Relaxed crystal structures

LaIr2Si (I41/amd), relaxed in r2SCAN:
{"group": "I4_1/amd", "origin": 2, "cell": {"a": 4.139, "c": 35.417}, "sites": [["La", "8e", 0, 0.25, 0.0496], ["Ir", "4a", 0, 0.75, 0.125], ["Ir", "4b", 0, 0.25, 0.375], ["Ir", "8e", 0, 0.25, 0.2279], ["Si", "8e", 0, 0.25, 0.1605]]}

LaPt2Si (I41/amd), relaxed in r2SCAN:
{"group": "I4_1/amd", "origin": 2, "cell": {"a": 4.166, "c": 36.81}, "sites": [["La", "8e", 0, 0.25, 0.0507], ["Pt", "4a", 0, 0.75, 0.125], ["Pt", "4b", 0, 0.25, 0.375], ["Pt", "8e", 0, 0.25, 0.2249], ["Si", "8e", 0, 0.25, 0.1601]]}

Pd2GeSi (P21/m), relaxed in r2SCAN:
{"group": "P2_1/m", "cell": {"a": 5.666, "b": 3.509, "c": 6.227, "beta": 89.9}, "sites": [["Pd", "2e", -0.001, 0.25, 0.2039], ["Pd", "2e", 0.5067, 0.25, 0.3186], ["Si", "2e", 0.1822, 0.25, 0.5724], ["Ge", "2e", 0.6815, 0.25, 0.9224]]}

Pt2GaSi (P21/m), relaxed in r2SCAN:
{"group": "P2_1/m", "cell": {"a": 5.566, "b": 3.553, "c": 6.258, "beta": 90.3}, "sites": [["Pt", "2e", 0.0002, 0.25, 0.2161], ["Pt", "2e", 0.4952, 0.25, 0.3153], ["Ga", "2e", 0.3183, 0.25, 0.9254], ["Si", "2e", 0.8117, 0.25, 0.5786]]}

Pd2GaSi (P21/m), relaxed in r2SCAN:
{"group": "P2_1/m", "cell": {"a": 5.686, "b": 3.298, "c": 6.459, "beta": 90.11}, "sites": [["Pd", "2e", -0.002, 0.25, 0.2099], ["Pd", "2e", 0.4913, 0.25, 0.3192], ["Ga", "2e", 0.3188, 0.25, 0.9383], ["Si", "2e", 0.8145, 0.25, 0.565]]}

Ni2GaSi (P21/m), relaxed in PBEsol:
{"group": "P2_1/m", "cell": {"a": 5.399, "b": 3.084, "c": 5.936, "beta": 90.24}, "sites": [["Ni", "2e", -0.0009, 0.25, 0.2068], ["Ni", "2e", 0.4866, 0.25, 0.3251], ["Ga", "2e", 0.3129, 0.25, 0.931], ["Si", "2e", 0.8115, 0.25, 0.5665]]}

Rh2SiSb (P21/m), relaxed in PBEsol:
{"group": "P2_1/m", "cell": {"a": 5.556, "b": 3.659, "c": 6.337, "beta": 89.92}, "sites": [["Rh", "2e", 0.004, 0.25, 0.2316], ["Rh", "2e", 0.4937, 0.25, 0.321], ["Sb", "2e", 0.2996, 0.25, 0.9118], ["Si", "2e", 0.8075, 0.25, 0.577]]}

Pt2SnSi (P21/m), relaxed in PBEsol:
{"group": "P2_1/m", "cell": {"a": 5.674, "b": 3.798, "c": 6.473, "beta": 89.84}, "sites": [["Pt", "2e", 0.0098, 0.25, 0.2503], ["Pt", "2e", 0.4949, 0.25, 0.3278], ["Sn", "2e", 0.2919, 0.25, 0.9117], ["Si", "2e", 0.7992, 0.25, 0.5838]]}

Pt2TlSi (Pmmn), relaxed in PBEsol:
{"group": "Pmmn", "origin": 2, "cell": {"a": 3.708, "b": 5.447, "c": 7.195}, "sites": [["Pt", "4e", 0.25, 0.0025, 0.1972], ["Tl", "2a", 0.25, 0.25, 0.5602], ["Si", "2b", 0.25, 0.75, 0.9204]]}

Pt2GeSi (P21/m), relaxed in PBEsol:
{"group": "P2_1/m", "cell": {"a": 5.65, "b": 3.65, "c": 6.034, "beta": 90.28}, "sites": [["Pt", "2e", 0.0041, 0.25, 0.2054], ["Pt", "2e", 0.498, 0.25, 0.3186], ["Ge", "2e", 0.3174, 0.25, 0.9123], ["Si", "2e", 0.8172, 0.25, 0.5833]]}

Pd2ZnSi (P21/m), relaxed in r2SCAN:
{"group": "P2_1/m", "cell": {"a": 5.695, "b": 3.135, "c": 6.674, "beta": 90.05}, "sites": [["Pd", "2e", -0.0087, 0.25, 0.2176], ["Pd", "2e", 0.4869, 0.25, 0.3205], ["Zn", "2e", 0.3183, 0.25, 0.952], ["Si", "2e", 0.8156, 0.25, 0.5585]]}

Pd2ZnSi (P21), relaxed in r2SCAN:
{"group": "P2_1", "cell": {"a": 9.642, "b": 4.827, "c": 4.817, "beta": 89.82}, "sites": [["Pd", "2a", 0.0707, 0.143, 0.9088], ["Pd", "2a", 0.1849, 0.8527, 0.4119], ["Pd", "2a", 0.4265, 0.6691, 0.1158], ["Pd", "2a", 0.3289, 0.3809, 0.622], ["Si", "2a", 0.4204, 0.8694, 0.6052], ["Si", "2a", 0.1711, 0.6648, 0.922], ["Zn", "2a", 0.3261, 0.1771, 0.1116], ["Zn", "2a", 0.0776, 0.3459, 0.419]]}

Pd2ZnSi (Fm-3m), relaxed in r2SCAN:
{"group": "Fm-3m", "cell": {"a": 6.04}, "sites": [["Pd", "8c", 0.25, 0.25, 0.25], ["Zn", "4a", 0, 0, 0], ["Si", "4b", 0.5, 0.5, 0.5]]}

Pd2ZnSi (P21), relaxed in r2SCAN:
{"group": "P2_1", "cell": {"a": 6.861, "b": 4.828, "c": 6.789, "beta": 89.96}, "sites": [["Pd", "2a", 0.108, 0.1085, 0.013], ["Pd", "2a", 0.6348, 0.143, 0.5265], ["Pd", "2a", 0.013, 0.3347, 0.6245], ["Pd", "2a", 0.5329, 0.3427, 0.1233], ["Si", "2a", 0.1304, 0.8193, 0.7124], ["Si", "2a", 0.2336, 0.6371, 0.1269], ["Zn", "2a", 0.6304, 0.8326, 0.2227], ["Zn", "2a", 0.7113, 0.6491, 0.6286]]}
